Relaxed structures from a DFT study of atomic H adsorbed on Si-terminated tetragonal MoSi2(112) precovered with 9.7 N per nm²

They can include metastable forms and reference structures, such as a clean host or a free molecule. Learned potentials proposed many of the starting structures, and made any amorphous part.

A slab (HMo24N12Si60), relaxed in rev-vdW-DF2 with the first 48 atoms held:
97
Lattice="12.8556 0 0 -3.222 9.6417 0 0 0 25" pbc="T T F"
Si 3.178 3.18 6
Si 9.606 3.18 6
Si -0.039 6.394 6
Si 6.389 6.394 6
Si 3.172 9.608 6
Si 9.6 9.608 6
Si 5.609 2.397 6.673
Si 12.036 2.397 6.673
Si 2.392 5.611 6.673
Si 8.82 5.611 6.673
Si -0.825 8.825 6.673
Si 5.603 8.825 6.673
Mo 1.581 1.583 7.321
Mo 8.009 1.583 7.321
Mo 4.793 4.797 7.321
Mo 11.22 4.797 7.321
Mo 1.576 8.011 7.321
Mo 8.004 8.011 7.321
Si 3.982 0.769 7.968
Si 10.41 0.769 7.968
Si 0.765 3.983 7.968
Si 7.193 3.983 7.968
Si 3.977 7.197 7.968
Si 10.404 7.197 7.968
Si 3.196 3.199 8.641
Si 9.624 3.199 8.641
Si -0.02 6.413 8.641
Si 6.407 6.413 8.641
Si 3.191 9.627 8.641
Si 9.619 9.627 8.641
Mo 5.597 2.385 9.289
Mo 12.024 2.385 9.289
Mo 2.38 5.599 9.289
Mo 8.808 5.599 9.289
Mo -0.836 8.813 9.289
Mo 5.591 8.813 9.289
Si 1.57 1.571 9.937
Si 7.997 1.571 9.937
Si 4.781 4.785 9.937
Si 11.209 4.785 9.937
Si 1.564 7.999 9.937
Si 7.992 7.999 9.937
Si 4 0.787 10.609
Si 10.428 0.787 10.609
Si 0.784 4.001 10.609
Si 7.212 4.001 10.609
Si 3.995 7.215 10.609
Si 10.423 7.215 10.609
Mo -0.023 6.415 11.228
Mo 6.423 6.383 11.22
Mo 3.193 3.222 11.255
Mo 9.602 3.2 11.253
Mo 3.174 9.607 11.308
Mo 9.612 9.627 11.32
Si 5.594 2.436 11.811
Si 11.995 2.456 11.934
Si -0.787 8.764 11.948
Si 5.645 8.759 11.92
Si 2.367 5.665 11.998
Si 8.75 5.564 12.086
Si 8.061 1.515 12.402
Si 1.562 1.62 12.486
Si -1.576 4.931 12.495
Si 4.8 4.912 12.455
Si 8.09 8.056 12.599
Si 1.604 7.967 12.903
Mo 3.998 0.951 13.078
Mo 10.398 0.805 13.152
Mo 7.137 3.764 13.206
Mo 0.8 3.986 13.198
Mo 4.125 7.217 13.249
Mo 10.42 7.224 13.309
Si 6.266 0.41 13.924
Si -0.013 0.102 13.986
Si 9.301 2.849 13.963
Si 2.865 2.874 14.053
N 5.78 2.072 14.254
N 0.725 7.718 14.475
Si 5.768 8.865 14.549
Si -0.371 9.078 14.548
Si 11.893 2.811 14.576
Si 0.181 6.118 14.721
N 5.948 7.16 14.696
N 4.038 8.957 14.739
Si 3.055 5.456 14.792
Si 7.155 5.994 14.754
N -2.053 8.825 14.772
N 11.859 1.136 14.902
N 10.347 3.633 15.148
N 3.819 3.896 15.119
N 6.633 4.434 15.123
N 8.791 6.313 15.072
N 1.423 5.096 15.166
Si 10.132 5.334 15.204
N -1.378 6.272 15.261
Si 5.413 3.28 15.473
H 5.468 2.77 16.87

A slab (HMo24N12Si60), relaxed in rev-vdW-DF2 with the first 48 atoms held:
97
Lattice="12.8556 0 0 -3.222 9.6417 0 0 0 25" pbc="T T F"
Si 3.178 3.18 6
Si 9.606 3.18 6
Si -0.039 6.394 6
Si 6.389 6.394 6
Si 3.172 9.608 6
Si 9.6 9.608 6
Si 5.609 2.397 6.673
Si 12.036 2.397 6.673
Si 2.392 5.611 6.673
Si 8.82 5.611 6.673
Si -0.825 8.825 6.673
Si 5.603 8.825 6.673
Mo 1.581 1.583 7.321
Mo 8.009 1.583 7.321
Mo 4.793 4.797 7.321
Mo 11.22 4.797 7.321
Mo 1.576 8.011 7.321
Mo 8.004 8.011 7.321
Si 3.982 0.769 7.968
Si 10.41 0.769 7.968
Si 0.765 3.983 7.968
Si 7.193 3.983 7.968
Si 3.977 7.197 7.968
Si 10.404 7.197 7.968
Si 3.196 3.199 8.641
Si 9.624 3.199 8.641
Si -0.02 6.413 8.641
Si 6.407 6.413 8.641
Si 3.191 9.627 8.641
Si 9.619 9.627 8.641
Mo 5.597 2.385 9.289
Mo 12.024 2.385 9.289
Mo 2.38 5.599 9.289
Mo 8.808 5.599 9.289
Mo -0.836 8.813 9.289
Mo 5.591 8.813 9.289
Si 1.57 1.571 9.937
Si 7.997 1.571 9.937
Si 4.781 4.785 9.937
Si 11.209 4.785 9.937
Si 1.564 7.999 9.937
Si 7.992 7.999 9.937
Si 4 0.787 10.609
Si 10.428 0.787 10.609
Si 0.784 4.001 10.609
Si 7.212 4.001 10.609
Si 3.995 7.215 10.609
Si 10.423 7.215 10.609
Mo 3.191 3.198 11.239
Mo 9.611 3.167 11.232
Mo 6.396 6.39 11.239
Mo 3.181 9.611 11.222
Mo -0.018 6.459 11.29
Mo 9.623 9.624 11.299
Si 5.575 2.398 11.911
Si 11.999 2.393 11.929
Si -0.816 8.844 11.878
Si 2.397 5.596 12.023
Si 8.811 5.601 11.969
Si 5.592 8.771 11.952
Si 8.013 1.506 12.42
Si -1.599 4.88 12.479
Si 1.59 1.624 12.556
Si 4.806 4.9 12.563
Si 8.02 7.985 12.582
Si 1.693 8.112 12.749
Mo 10.428 0.748 13.133
Mo 7.299 3.939 13.078
Mo 4.022 0.862 13.214
Mo 0.663 4.024 13.15
Mo -2.383 7.253 13.261
Mo 4.022 7.264 13.256
Si -0.034 6.717 13.953
Si 9.439 9.434 13.955
N 7.553 2.103 14.206
Si 9.244 2.616 14.17
N 5.482 4.337 14.227
N 0.774 8.438 14.311
N 2.124 1.056 14.361
Si 6.374 0.824 14.495
Si 11.788 2.733 14.475
Si 2.528 5.419 14.63
Si 6.485 5.749 14.619
Si 5.658 8.864 14.573
Si 9.64 5.343 14.745
N 3.932 8.991 14.74
Si 1.841 2.736 14.769
Si 4.506 3.011 14.751
N 0.822 5.548 14.849
N 5.67 7.157 14.823
Si -0.907 8.927 14.764
N 11.936 1.045 14.87
N 7.966 5.081 15.013
N 10.316 3.671 15.069
N 5.019 1.493 15.262
N 3.082 3.758 15.42
H -0.995 8.871 16.248

A slab (Mo24N12Si60), relaxed in rev-vdW-DF2 with the first 48 atoms held:
96
Lattice="12.8556 0 0 -3.222 9.6417 0 0 0 25" pbc="T T F"
Si 3.178 3.18 6
Si 9.606 3.18 6
Si -0.039 6.394 6
Si 6.389 6.394 6
Si 3.172 9.608 6
Si 9.6 9.608 6
Si 5.609 2.397 6.673
Si 12.036 2.397 6.673
Si 2.392 5.611 6.673
Si 8.82 5.611 6.673
Si -0.825 8.825 6.673
Si 5.603 8.825 6.673
Mo 1.581 1.583 7.321
Mo 8.009 1.583 7.321
Mo 4.793 4.797 7.321
Mo 11.22 4.797 7.321
Mo 1.576 8.011 7.321
Mo 8.004 8.011 7.321
Si 3.982 0.769 7.968
Si 10.41 0.769 7.968
Si 0.765 3.983 7.968
Si 7.193 3.983 7.968
Si 3.977 7.197 7.968
Si 10.404 7.197 7.968
Si 3.196 3.199 8.641
Si 9.624 3.199 8.641
Si -0.02 6.413 8.641
Si 6.407 6.413 8.641
Si 3.191 9.627 8.641
Si 9.619 9.627 8.641
Mo 5.597 2.385 9.289
Mo 12.024 2.385 9.289
Mo 2.38 5.599 9.289
Mo 8.808 5.599 9.289
Mo -0.836 8.813 9.289
Mo 5.591 8.813 9.289
Si 1.57 1.571 9.937
Si 7.997 1.571 9.937
Si 4.781 4.785 9.937
Si 11.209 4.785 9.937
Si 1.564 7.999 9.937
Si 7.992 7.999 9.937
Si 4 0.787 10.609
Si 10.428 0.787 10.609
Si 0.784 4.001 10.609
Si 7.212 4.001 10.609
Si 3.995 7.215 10.609
Si 10.423 7.215 10.609
Mo 3.201 3.212 11.222
Mo 9.613 3.167 11.233
Mo 6.399 6.389 11.238
Mo 3.17 9.612 11.231
Mo -0.017 6.454 11.303
Mo 9.624 9.617 11.303
Si 5.562 2.387 11.914
Si 11.985 2.386 11.934
Si -0.822 8.848 11.886
Si 2.402 5.587 12.04
Si 8.806 5.588 11.967
Si 5.58 8.768 11.955
Si 8.007 1.506 12.418
Si 1.602 1.68 12.405
Si -1.58 4.861 12.484
Si 4.812 4.9 12.56
Si 8.013 7.977 12.592
Si 1.704 8.095 12.749
Mo 10.425 0.74 13.126
Mo 7.295 3.931 13.082
Mo 0.684 3.967 13.156
Mo 3.95 0.845 13.271
Mo -2.374 7.24 13.295
Mo 4.025 7.253 13.258
Si -0.008 6.638 13.946
Si 9.427 9.451 13.946
Si 9.261 2.621 14.148
N 7.575 2.105 14.215
N 5.477 4.324 14.225
N 0.781 8.395 14.357
Si 6.425 0.83 14.542
Si 11.799 2.719 14.488
Si -0.914 8.884 14.488
Si 6.484 5.73 14.631
Si 5.667 8.846 14.566
Si 1.916 2.603 14.736
Si 2.536 5.365 14.661
N 2.233 0.925 14.786
Si 4.511 2.994 14.761
Si 9.627 5.317 14.752
N 5.675 7.142 14.823
N 3.944 8.982 14.763
N 11.908 1.03 14.884
N 0.828 5.486 14.872
N 7.96 5.061 15.038
N 10.323 3.659 15.072
N 5.055 1.483 15.257
N 3.082 3.722 15.417
